Relaxed structures: Fd-3m MgSc2S4(110) on Pnma Ca2Ge(011)

1 cell of MgSc2S4(110) on 1 of Ca2Ge(011), with [1-10] along [100]; the film is strained by +1.3% and −4.0% in the plane and +1.5% along its normal. The learned potential PET-MAD placed the film on the substrate, for up to three pairs of terminations. DFT then relaxed up to 6 Å on each side of the interface, with the rest of the substrate held and the rest of the film rigid, and the same atoms of each slab alone.

The interface (48 Ca, 24 Ge, 10 Mg, 40 S and 20 Sc atoms), relaxed in r2SCAN+rVV10:
142
Lattice="7.6155 0 0 0 10.2095 0 0 0 60.48" pbc="T T F"
Ca 3.221 3.78 7.894
Ca 0.574 8.887 7.901
Ca 6.296 1.536 8.597
Ca 5.124 6.643 8.596
Ge 1.701 1.372 8.844
Ge 2.105 6.477 8.843
Ca 0.832 4.005 10.026
Ge 5.499 4.047 9.977
Ca 2.976 9.109 10.022
Ge 5.92 9.154 9.98
Ca 3.775 2.023 11.252
Ca 0.034 7.133 11.256
Ca 0.181 0.772 11.731
Ca 3.627 5.876 11.729
Ca 6.441 3.888 12.873
Ca 4.983 8.993 12.873
Ge 1.877 3.675 12.987
Ge 1.931 8.78 12.987
Ge 5.685 1.345 14.236
Ge 5.738 6.449 14.236
Ca 2.633 1.132 14.35
Ca 1.175 6.237 14.35
Ca 3.948 4.218 15.433
Ca 7.475 9.322 15.433
Ca 0.141 3.081 16.042
Ca 3.667 8.185 16.042
Ca 4.983 1.061 17.124
Ca 6.441 6.166 17.124
Ge 1.931 0.849 17.238
Ge 1.877 5.954 17.238
Ge 5.685 3.623 18.487
Ge 5.738 8.728 18.487
Ca 2.633 3.411 18.601
Ca 1.175 8.515 18.601
Ca 7.475 1.391 19.683
Ca 3.948 6.496 19.683
Ca 3.667 0.254 20.293
Ca 0.141 5.359 20.293
Ca 4.983 3.339 21.375
Ca 6.441 8.444 21.375
Ge 1.931 3.127 21.489
Ge 1.877 8.232 21.489
Ge 5.738 0.796 22.738
Ge 5.685 5.901 22.738
Ca 1.175 0.584 22.852
Ca 2.633 5.689 22.852
Ca 7.475 3.669 23.934
Ca 3.948 8.774 23.934
Ca 3.667 2.532 24.543
Ca 0.141 7.637 24.543
Ca 6.441 0.513 25.626
Ca 4.983 5.617 25.626
Ge 1.877 0.3 25.74
Ge 1.931 5.405 25.74
Ge 5.738 3.075 26.989
Ge 5.685 8.179 26.989
Ca 1.126 2.889 27.139
Ca 2.649 7.936 27.09
Ca 3.869 0.788 27.945
Ca 7.456 6.036 28.213
Ca 3.827 4.789 28.716
Ca 0.274 9.984 28.934
Ge 2.059 7.813 29.915
Ge 1.835 2.391 29.985
Ca 6.24 2.733 30.047
Ca 5.011 7.886 30.042
Ge 6.065 5.415 31.046
Ca 1.462 5.13 31.059
Ca 3.246 0.177 31.314
Ge 6.175 0.311 31.872
Ca 0.051 7.939 32.282
Sc 0.667 2.067 32.664
S 1.746 9.97 33.419
S 1.917 4.426 33.483
Ca 4.656 4.784 33.613
S 3.847 7.276 35.03
S 7.302 7.371 35.019
S 3.696 2.142 35.106
Sc 3.608 9.817 35.117
S 7.565 2.211 35.159
Mg 1.714 6.06 35.217
Sc 7.563 9.886 35.17
Mg 5.588 2.351 36.524
S 5.588 9.885 36.825
Sc 1.875 2.23 36.862
Sc 5.572 7.254 36.9
S 1.812 9.862 36.882
S 5.6 4.726 37.134
S 1.808 4.736 37.255
S 0.025 2.133 38.829
S 3.611 2.14 38.86
Sc 3.712 4.714 38.948
Sc 7.506 4.704 38.934
S 7.314 7.249 38.89
S 3.888 7.256 38.909
Mg 1.791 8.483 38.918
Mg 5.63 0.761 39.052
S 1.801 4.62 40.697
S 5.611 4.658 40.692
Sc 1.8 2.085 40.849
Sc 5.609 7.193 40.843
S 5.609 9.726 40.996
S 1.803 9.763 41
S 0.045 2.066 42.755
S 3.556 2.071 42.755
Mg 5.61 3.37 42.755
Mg 1.802 5.917 42.755
S 3.859 7.211 42.754
S 7.36 7.208 42.754
Sc 3.709 9.747 42.756
Sc 7.511 9.741 42.755
S 5.609 9.725 44.514
S 1.803 9.763 44.509
Sc 1.801 2.088 44.66
Sc 5.608 7.19 44.666
S 1.801 4.621 44.813
S 5.611 4.658 44.818
Mg 5.61 0.813 46.572
S 0.051 2.107 46.571
S 3.552 2.103 46.571
Sc 3.703 4.636 46.572
Sc 7.517 4.642 46.573
S 3.853 7.171 46.572
S 7.364 7.176 46.572
Mg 1.802 8.475 46.572
S 5.608 4.679 48.277
Sc 1.8 2.169 48.414
S 1.801 4.649 48.354
S 1.802 9.815 48.546
Sc 5.609 7.216 48.589
S 5.608 9.766 48.76
Mg 5.609 3.294 50.136
S 3.638 2.013 50.344
S 7.577 2.004 50.343
Sc 0.077 9.58 50.298
Sc 3.526 9.585 50.299
S 3.836 7.19 50.389
S 7.383 7.185 50.387
Mg 1.802 5.846 50.662
Sc 1.798 2.226 51.971
S 1.798 9.89 52.132
S 1.788 4.45 52.605

The strained slab of Fd-3m MgSc2S4(110) alone (10 Mg, 40 S and 20 Sc atoms), relaxed in r2SCAN+rVV10:
70
Lattice="7.6155 0 0 0 10.2095 0 0 0 33.6" pbc="T T F"
S 1.823 4.409 6.948
S 1.811 9.856 7.425
Sc 1.811 2.195 7.604
Mg 1.811 5.802 8.9
S 3.841 7.158 9.135
S 7.395 7.157 9.133
S 7.605 1.974 9.246
S 3.628 1.972 9.252
Sc 0.117 9.55 9.259
Sc 3.501 9.55 9.262
Mg 5.616 3.232 9.457
S 5.618 9.735 10.742
Sc 5.618 7.181 10.894
S 1.807 9.748 11.06
Sc 1.808 2.127 11.19
S 1.809 4.632 11.216
S 5.616 4.66 11.292
Mg 5.616 0.712 12.914
S 0.039 2.089 13.002
S 3.577 2.088 13.003
Sc 3.697 4.674 12.997
Sc 7.536 4.675 12.995
S 3.915 7.192 12.963
S 7.319 7.193 12.964
Mg 1.809 8.343 13.067
S 1.808 4.617 14.744
S 5.617 4.655 14.739
Sc 1.807 2.082 14.896
Sc 5.615 7.19 14.89
S 5.615 9.723 15.043
S 1.81 9.759 15.048
S 0.052 2.063 16.802
S 3.563 2.068 16.802
Mg 5.617 3.367 16.802
Mg 1.809 5.914 16.802
S 3.865 7.208 16.801
S 7.367 7.205 16.802
Sc 3.716 9.743 16.803
Sc 7.518 9.738 16.802
S 5.615 9.722 18.562
S 1.81 9.759 18.557
Sc 1.808 2.085 18.707
Sc 5.615 7.187 18.714
S 1.808 4.618 18.86
S 5.618 4.655 18.865
Mg 5.617 0.809 20.619
S 0.058 2.103 20.619
S 3.559 2.1 20.619
Sc 3.71 4.633 20.62
Sc 7.523 4.639 20.62
S 3.86 7.168 20.62
S 7.37 7.173 20.619
Mg 1.809 8.472 20.62
S 5.615 4.676 22.324
S 1.808 4.646 22.401
Sc 1.807 2.166 22.461
Sc 5.615 7.213 22.636
S 1.808 9.812 22.594
S 5.614 9.762 22.807
Mg 5.616 3.291 24.183
Sc 0.083 9.577 24.346
Sc 3.532 9.582 24.347
S 3.644 2.009 24.391
S 7.583 2.001 24.391
S 3.843 7.187 24.437
S 7.39 7.182 24.434
Mg 1.809 5.843 24.71
Sc 1.805 2.222 26.018
S 1.805 9.887 26.179
S 1.795 4.447 26.653
